Relaxed structures from a DFT study of Hf on Ag's site at the top of the slip by 1/6[11-2] on (111) in Ag (Fm-3m)

They can include metastable forms and reference structures, such as a clean host or a free molecule. Learned potentials proposed many of the starting structures, and made any amorphous part.

A guest at one site (Ag107Hf), relaxed in r2SCAN with the slip held:
108
Lattice="8.7081 -5.0276 0 0 10.0552 0 0.7547 0.4357 21.4072" pbc="T T T"
Ag 5.809 -1.678 1.134
Ag 8.709 -1.675 1.144
Ag 1.451 0.838 1.14
Ag 4.354 0.837 1.143
Ag 7.256 0.838 1.135
Ag 5.8 3.349 1.135
Ag 2.902 3.352 1.143
Ag 8.707 3.353 1.143
Ag 1.452 5.87 1.134
Ag 4.354 5.865 1.135
Ag 7.258 5.864 1.143
Ag 2.904 8.379 1.144
Ag 8.708 -3.351 3.507
Ag 4.362 -0.844 3.504
Ag 7.26 -0.838 3.509
Ag 2.902 1.675 3.507
Ag 5.802 1.673 3.509
Ag 8.708 1.679 3.509
Ag 1.451 4.2 3.504
Ag 4.35 4.188 3.509
Ag 7.249 4.185 3.503
Ag 2.904 6.707 3.509
Ag 5.809 6.702 3.509
Ag 1.452 9.217 3.507
Ag 7.263 -2.514 5.882
Ag 2.904 -0.004 5.879
Ag 5.813 -0.006 5.875
Ag 8.71 0.007 5.88
Ag 1.449 2.517 5.879
Ag 4.348 2.51 5.88
Ag 7.248 2.509 5.874
Ag 2.901 5.037 5.875
Ag 5.797 5.022 5.874
Ag 8.708 5.028 5.877
Ag 1.454 7.547 5.882
Ag 4.361 7.54 5.88
Ag 4.37 0.83 8.245
Ag 8.7 3.341 8.244
Ag 2.904 3.37 8.245
Ag 7.243 5.864 8.244
Ag 5.807 -1.679 8.255
Ag 8.71 -1.672 8.269
Hf 1.457 0.841 8.294
Ag 7.258 0.835 8.253
Ag 5.799 3.348 8.252
Ag 1.45 5.868 8.255
Ag 4.352 5.868 8.253
Ag 2.907 8.379 8.269
Ag 6.567 -2.91 10.699
Ag 2.216 -0.426 10.738
Ag 5.108 -0.407 10.703
Ag 8.003 -0.385 10.705
Ag 0.739 2.132 10.738
Ag 3.626 2.093 10.67
Ag 6.558 2.116 10.695
Ag 2.201 4.628 10.703
Ag 5.111 4.621 10.695
Ag 8.036 4.64 10.673
Ag 0.763 7.142 10.699
Ag 3.669 7.123 10.705
Ag 5.109 -2.078 13.07
Ag 7.999 -2.065 13.093
Ag 0.753 0.435 13.081
Ag 3.661 0.437 13.08
Ag 6.558 0.443 13.069
Ag 5.105 2.947 13.051
Ag 2.209 2.952 13.08
Ag 8.011 2.952 13.065
Ag 0.755 5.464 13.07
Ag 3.662 5.458 13.069
Ag 6.562 5.462 13.065
Ag 2.211 7.96 13.093
Ag 8.01 -3.755 15.44
Ag 3.656 -1.241 15.443
Ag 6.553 -1.234 15.448
Ag 2.207 1.274 15.442
Ag 5.111 1.279 15.436
Ag 8.014 1.274 15.443
Ag 0.754 3.786 15.443
Ag 3.664 3.787 15.436
Ag 6.559 3.787 15.432
Ag 2.208 6.292 15.448
Ag 5.11 6.303 15.443
Ag 0.753 8.815 15.44
Ag 6.561 -2.913 17.81
Ag 2.206 -0.401 17.808
Ag 5.104 -0.4 17.81
Ag 8.01 -0.403 17.814
Ag 0.755 2.111 17.808
Ag 3.657 2.111 17.807
Ag 6.561 2.115 17.808
Ag 2.206 4.62 17.81
Ag 5.112 4.624 17.808
Ag 8.011 4.625 17.805
Ag 0.758 7.138 17.81
Ag 3.656 7.138 17.814
Ag 5.11 -2.075 20.178
Ag 8.015 -2.081 20.18
Ag 0.753 0.435 20.179
Ag 3.656 0.436 20.183
Ag 6.559 0.435 20.176
Ag 2.205 2.948 20.183
Ag 5.107 2.949 20.178
Ag 8.011 2.951 20.177
Ag 0.758 5.463 20.178
Ag 3.657 5.462 20.176
Ag 6.562 5.462 20.177
Ag 2.205 7.981 20.18

A guest at one site (Ag107Hf), relaxed in r2SCAN with the slip held:
108
Lattice="8.7081 -5.0276 0 0 10.0552 0 0.7547 0.4357 21.4072" pbc="T T T"
Ag 5.806 -1.674 1.139
Ag 8.71 -1.678 1.137
Ag 1.442 0.833 1.132
Ag 4.355 0.837 1.135
Ag 7.266 0.832 1.131
Ag 8.707 3.35 1.139
Ag 2.903 3.353 1.135
Ag 5.805 3.351 1.134
Ag 1.453 5.865 1.139
Ag 4.354 5.876 1.131
Ag 7.254 5.865 1.139
Ag 2.902 8.383 1.137
Ag 8.703 -3.355 3.508
Ag 4.353 -0.835 3.509
Ag 7.262 -0.842 3.507
Ag 2.898 1.673 3.501
Ag 5.813 1.672 3.502
Ag 8.713 1.673 3.508
Ag 1.453 4.188 3.509
Ag 4.354 4.198 3.502
Ag 7.253 4.188 3.509
Ag 2.902 6.71 3.507
Ag 5.805 6.709 3.508
Ag 1.446 9.214 3.508
Ag 7.257 -2.513 5.883
Ag 2.898 -0.006 5.884
Ag 5.808 -0.007 5.885
Ag 8.708 0 5.884
Ag 1.444 2.513 5.884
Hf 4.356 2.515 5.889
Ag 7.265 2.514 5.884
Ag 2.898 5.034 5.885
Ag 5.81 5.035 5.884
Ag 8.708 5.028 5.883
Ag 1.452 7.541 5.883
Ag 4.354 7.541 5.884
Ag 5.805 -1.682 8.263
Ag 8.703 -1.672 8.26
Ag 1.452 0.839 8.261
Ag 4.35 0.83 8.27
Ag 7.252 0.84 8.262
Ag 2.894 3.352 8.27
Ag 5.818 3.359 8.272
Ag 8.716 3.354 8.259
Ag 1.446 5.868 8.263
Ag 4.353 5.861 8.262
Ag 7.263 5.872 8.259
Ag 2.903 8.373 8.26
Ag 6.561 -2.918 10.699
Ag 2.207 -0.403 10.702
Ag 5.112 -0.411 10.712
Ag 8.013 -0.403 10.696
Ag 0.754 2.113 10.702
Ag 3.657 2.111 10.703
Ag 6.562 2.109 10.708
Ag 2.2 4.633 10.712
Ag 5.107 4.629 10.708
Ag 8.011 4.625 10.694
Ag 0.753 7.142 10.699
Ag 3.658 7.141 10.696
Ag 5.11 -2.084 13.075
Ag 8.01 -2.078 13.075
Ag 0.753 0.435 13.067
Ag 3.658 0.437 13.069
Ag 6.561 0.433 13.071
Ag 2.208 2.95 13.069
Ag 5.11 2.95 13.069
Ag 8.013 2.951 13.069
Ag 0.75 5.467 13.075
Ag 3.655 5.466 13.071
Ag 6.562 5.464 13.069
Ag 2.206 7.976 13.075
Ag 8.014 -3.755 15.44
Ag 3.66 -1.24 15.437
Ag 6.558 -1.241 15.443
Ag 2.206 1.274 15.434
Ag 5.109 1.275 15.436
Ag 8.008 1.275 15.439
Ag 0.756 3.789 15.437
Ag 3.659 3.787 15.436
Ag 6.56 3.787 15.437
Ag 2.205 6.3 15.443
Ag 5.108 6.298 15.439
Ag 0.755 8.818 15.44
Ag 6.559 -2.917 17.807
Ag 2.206 -0.4 17.807
Ag 5.107 -0.398 17.808
Ag 8.013 -0.4 17.807
Ag 0.756 2.111 17.807
Ag 3.656 2.111 17.807
Ag 6.559 2.112 17.812
Ag 2.209 4.622 17.808
Ag 5.109 4.624 17.812
Ag 8.009 4.624 17.808
Ag 0.753 7.139 17.807
Ag 3.66 7.14 17.807
Ag 5.109 -2.073 20.171
Ag 8.012 -2.078 20.171
Ag 0.75 0.433 20.171
Ag 3.656 0.438 20.18
Ag 6.561 0.436 20.179
Ag 2.207 2.948 20.18
Ag 5.108 2.949 20.175
Ag 8.012 2.949 20.18
Ag 0.759 5.461 20.171
Ag 3.658 5.464 20.179
Ag 6.56 5.464 20.18
Ag 2.206 7.977 20.171

A guest at one site (Ag107Hf), relaxed in r2SCAN with the slip held:
108
Lattice="8.7081 -5.0276 0 0 10.0552 0 0.7547 0.4357 21.4072" pbc="T T T"
Ag 5.811 -1.68 1.137
Ag 8.71 -1.677 1.138
Ag 1.446 0.835 1.128
Ag 4.362 0.833 1.131
Ag 7.262 0.835 1.138
Ag 5.802 3.35 1.138
Ag 8.703 3.349 1.137
Ag 2.903 3.36 1.131
Ag 1.451 5.872 1.137
Ag 4.354 5.872 1.138
Ag 7.252 5.862 1.137
Ag 2.902 8.382 1.138
Ag 8.7 -3.352 3.514
Ag 4.358 -0.845 3.514
Ag 7.257 -0.838 3.514
Hf 2.902 1.676 3.514
Ag 5.813 1.676 3.514
Ag 8.708 1.676 3.514
Ag 1.447 4.197 3.514
Ag 4.358 4.196 3.514
Ag 7.257 4.19 3.514
Ag 2.903 6.703 3.514
Ag 5.806 6.703 3.514
Ag 1.447 9.211 3.514
Ag 7.252 -2.511 5.89
Ag 2.903 -0.009 5.897
Ag 5.803 0.001 5.889
Ag 8.702 0.004 5.891
Ag 1.444 2.518 5.897
Ag 4.359 2.517 5.899
Ag 7.262 2.517 5.89
Ag 2.903 5.025 5.889
Ag 5.811 5.031 5.89
Ag 8.712 5.03 5.89
Ag 1.451 7.536 5.89
Ag 4.354 7.535 5.891
Ag 5.803 -1.676 8.26
Ag 8.699 -1.671 8.269
Ag 1.453 0.839 8.266
Ag 4.354 0.837 8.264
Ag 7.254 0.84 8.261
Ag 2.902 3.352 8.264
Ag 5.816 3.358 8.267
Ag 8.711 3.352 8.26
Ag 1.45 5.864 8.26
Ag 4.354 5.862 8.261
Ag 7.259 5.868 8.26
Ag 2.902 8.369 8.269
Ag 6.561 -2.916 10.703
Ag 2.207 -0.401 10.698
Ag 5.107 -0.405 10.698
Ag 8.008 -0.398 10.704
Ag 0.756 2.112 10.698
Ag 3.66 2.113 10.697
Ag 6.562 2.111 10.699
Ag 2.203 4.625 10.698
Ag 5.109 4.627 10.699
Ag 8.01 4.625 10.698
Ag 0.755 7.14 10.703
Ag 3.659 7.134 10.704
Ag 5.107 -2.079 13.072
Ag 8.012 -2.076 13.067
Ag 0.755 0.436 13.064
Ag 3.658 0.437 13.065
Ag 6.556 0.436 13.069
Ag 2.208 2.949 13.065
Ag 5.109 2.95 13.066
Ag 8.012 2.952 13.07
Ag 0.753 5.462 13.072
Ag 3.656 5.46 13.069
Ag 6.562 5.462 13.07
Ag 2.208 7.977 13.067
Ag 8.013 -3.755 15.436
Ag 3.656 -1.236 15.437
Ag 6.561 -1.238 15.436
Ag 2.205 1.273 15.435
Ag 5.108 1.274 15.441
Ag 8.01 1.273 15.436
Ag 0.758 3.784 15.437
Ag 3.657 3.786 15.441
Ag 6.558 3.786 15.437
Ag 2.208 6.302 15.436
Ag 5.107 6.3 15.436
Ag 0.755 8.817 15.436
Ag 6.56 -2.916 17.801
Ag 2.205 -0.4 17.809
Ag 5.11 -0.402 17.808
Ag 8.016 -0.404 17.8
Ag 0.756 2.11 17.809
Ag 3.657 2.111 17.804
Ag 6.56 2.111 17.809
Ag 2.206 4.626 17.808
Ag 5.108 4.626 17.809
Ag 8.006 4.622 17.8
Ag 0.754 7.139 17.801
Ag 3.658 7.144 17.8
Ag 5.109 -2.076 20.176
Ag 8.014 -2.081 20.174
Ag 0.745 0.43 20.168
Ag 3.659 0.435 20.172
Ag 6.569 0.43 20.168
Ag 5.108 2.949 20.171
Ag 8.01 2.948 20.176
Ag 2.206 2.951 20.172
Ag 0.757 5.463 20.176
Ag 3.657 5.474 20.168
Ag 6.558 5.463 20.176
Ag 2.205 7.98 20.174

A guest at one site (Ag107Hf), relaxed in r2SCAN with the slip held:
108
Lattice="8.7081 -5.0276 0 0 10.0552 0 0.7547 0.4357 21.4072" pbc="T T T"
Ag 5.805 -1.676 1.143
Ag 8.704 -1.668 1.143
Hf 1.451 0.838 1.143
Ag 4.362 0.838 1.143
Ag 7.257 0.838 1.143
Ag 8.704 3.345 1.143
Ag 2.907 3.358 1.143
Ag 5.806 3.352 1.143
Ag 1.451 5.866 1.143
Ag 4.354 5.865 1.143
Ag 7.249 5.866 1.143
Ag 2.907 8.372 1.143
Ag 8.7 -3.348 3.526
Ag 4.352 -0.836 3.519
Ag 7.251 -0.834 3.52
Ag 2.908 1.679 3.529
Ag 5.811 1.679 3.519
Ag 8.708 1.67 3.519
Ag 1.452 4.187 3.519
Ag 4.36 4.192 3.519
Ag 7.26 4.192 3.519
Ag 2.903 6.697 3.52
Ag 5.8 6.707 3.519
Ag 1.451 9.209 3.526
Ag 7.248 -2.508 5.897
Ag 2.903 -0.001 5.892
Ag 5.803 0.002 5.89
Ag 8.707 -0.002 5.888
Ag 1.45 2.515 5.892
Ag 4.363 2.519 5.896
Ag 7.259 2.514 5.889
Ag 2.904 5.024 5.89
Ag 5.807 5.029 5.889
Ag 8.709 5.028 5.894
Ag 1.452 7.53 5.897
Ag 4.352 7.542 5.888
Ag 5.801 -1.674 8.264
Ag 8.707 -1.676 8.257
Ag 1.452 0.838 8.26
Ag 4.353 0.84 8.255
Ag 7.256 0.839 8.265
Ag 2.904 3.35 8.255
Ag 5.811 3.355 8.265
Ag 8.71 3.351 8.256
Ag 1.451 5.86 8.264
Ag 4.355 5.865 8.265
Ag 7.257 5.867 8.256
Ag 2.902 8.379 8.257
Ag 6.561 -2.914 10.695
Ag 2.206 -0.401 10.694
Ag 5.106 -0.4 10.696
Ag 8.01 -0.405 10.699
Ag 0.756 2.111 10.694
Ag 3.657 2.112 10.693
Ag 6.561 2.114 10.7
Ag 2.206 4.622 10.696
Ag 5.111 4.625 10.7
Ag 8.012 4.625 10.692
Ag 0.756 7.139 10.695
Ag 3.655 7.139 10.699
Ag 5.11 -2.076 13.065
Ag 8.014 -2.081 13.066
Ag 0.753 0.435 13.064
Ag 3.657 0.437 13.07
Ag 6.559 0.435 13.065
Ag 2.206 2.948 13.07
Ag 5.107 2.948 13.066
Ag 8.012 2.951 13.066
Ag 0.757 5.463 13.065
Ag 3.656 5.463 13.065
Ag 6.562 5.463 13.066
Ag 2.204 7.981 13.066
Ag 8.013 -3.756 15.438
Ag 3.658 -1.24 15.437
Ag 6.564 -1.242 15.429
Ag 2.205 1.273 15.433
Ag 5.109 1.273 15.438
Ag 8.011 1.274 15.43
Ag 0.755 3.788 15.437
Ag 3.657 3.788 15.438
Ag 6.555 3.785 15.429
Ag 2.206 6.306 15.429
Ag 5.109 6.301 15.43
Ag 0.754 8.817 15.438
Ag 6.562 -2.918 17.803
Ag 2.207 -0.403 17.801
Ag 5.118 -0.408 17.797
Ag 8.014 -0.403 17.805
Ag 0.755 2.113 17.801
Ag 3.657 2.111 17.8
Ag 6.559 2.11 17.805
Ag 2.205 4.636 17.797
Ag 5.106 4.625 17.805
Ag 8.002 4.62 17.798
Ag 0.754 7.142 17.803
Ag 3.658 7.141 17.805
Ag 5.115 -2.082 20.174
Ag 8.013 -2.08 20.175
Ag 0.75 0.433 20.165
Ag 3.665 0.432 20.167
Ag 6.565 0.433 20.174
Ag 5.105 2.948 20.175
Ag 8.006 2.947 20.174
Ag 2.206 2.958 20.167
Ag 0.754 5.47 20.174
Ag 3.657 5.469 20.174
Ag 6.555 5.46 20.174
Ag 2.206 7.98 20.175

A guest at one site (Ag107Hf), relaxed in r2SCAN with the slip held:
108
Lattice="8.7081 -5.0276 0 0 10.0552 0 0.7547 0.4357 21.4072" pbc="T T T"
Ag 5.8 -1.672 1.149
Ag 8.709 -1.678 1.148
Ag 4.359 0.841 1.148
Ag 7.257 0.832 1.148
Ag 2.908 3.355 1.148
Ag 5.809 3.354 1.148
Ag 1.452 5.859 1.149
Ag 4.349 5.869 1.148
Ag 2.901 8.381 1.148
Ag 1.457 0.841 1.157
Ag 8.708 3.343 1.155
Ag 7.249 5.87 1.155
Ag 8.707 -3.351 3.522
Ag 4.352 -0.836 3.52
Ag 7.256 -0.84 3.518
Ag 2.912 1.681 3.525
Ag 5.808 1.676 3.518
Ag 8.709 1.665 3.526
Ag 1.452 4.187 3.52
Ag 4.356 4.191 3.518
Ag 7.257 4.19 3.523
Ag 2.901 6.704 3.518
Ag 5.796 6.709 3.526
Ag 1.451 9.216 3.522
Ag 7.256 -2.514 5.886
Ag 2.902 0.002 5.884
Ag 5.806 0 5.893
Ag 8.708 -0.005 5.893
Ag 1.452 2.512 5.884
Ag 4.359 2.517 5.893
Ag 7.257 2.513 5.885
Ag 2.903 5.028 5.893
Ag 5.805 5.028 5.885
Ag 8.709 5.028 5.889
Ag 1.451 7.541 5.886
Ag 4.35 7.544 5.893
Ag 5.804 -1.678 8.258
Ag 8.709 -1.68 8.257
Ag 1.453 0.839 8.258
Ag 4.353 0.839 8.257
Ag 7.258 0.838 8.259
Ag 2.903 3.35 8.257
Ag 5.807 3.353 8.257
Ag 8.708 3.353 8.253
Ag 1.449 5.866 8.258
Ag 4.355 5.867 8.259
Ag 7.257 5.865 8.253
Ag 2.9 8.382 8.257
Ag 6.563 -2.919 10.695
Ag 2.205 -0.401 10.699
Ag 5.108 -0.403 10.693
Ag 8.014 -0.402 10.694
Ag 0.755 2.111 10.699
Ag 3.656 2.111 10.695
Ag 6.56 2.113 10.695
Ag 2.205 4.625 10.693
Ag 5.11 4.624 10.695
Ag 8.01 4.624 10.694
Ag 0.753 7.143 10.695
Ag 3.658 7.141 10.694
Ag 5.113 -2.08 13.058
Ag 8.012 -2.078 13.066
Ag 0.754 0.435 13.063
Ag 3.658 0.435 13.067
Ag 6.56 0.436 13.059
Ag 5.104 2.947 13.059
Ag 2.206 2.95 13.067
Ag 8.01 2.951 13.068
Ag 0.755 5.468 13.058
Ag 3.657 5.463 13.059
Ag 6.561 5.461 13.068
Ag 2.207 7.977 13.066
Ag 8.011 -3.753 15.43
Ag 3.667 -1.246 15.426
Ag 6.562 -1.241 15.434
Ag 2.206 1.273 15.428
Ag 5.107 1.272 15.434
Ag 8.01 1.277 15.432
Ag 0.754 3.798 15.426
Ag 3.655 3.787 15.434
Ag 6.551 3.782 15.427
Ag 2.207 6.303 15.434
Ag 5.111 6.299 15.432
Ag 0.756 8.815 15.43
Ag 6.562 -2.918 17.804
Ag 2.213 -0.407 17.796
Ag 5.114 -0.405 17.803
Ag 8.011 -0.395 17.803
Ag 0.755 2.12 17.796
Ag 3.654 2.11 17.804
Ag 6.555 2.109 17.803
Ag 2.206 4.631 17.803
Ag 5.104 4.622 17.803
Ag 8.006 4.622 17.794
Ag 0.754 7.142 17.804
Ag 3.663 7.135 17.803
Ag 5.109 -2.078 20.18
Ag 8.007 -2.071 20.18
Hf 0.755 0.436 20.18
Ag 3.665 0.436 20.18
Ag 6.56 0.436 20.18
Ag 5.109 2.95 20.18
Ag 8.007 2.943 20.179
Ag 2.21 2.956 20.18
Ag 0.755 5.463 20.18
Ag 3.657 5.463 20.18
Ag 6.552 5.463 20.179
Ag 2.21 7.97 20.18
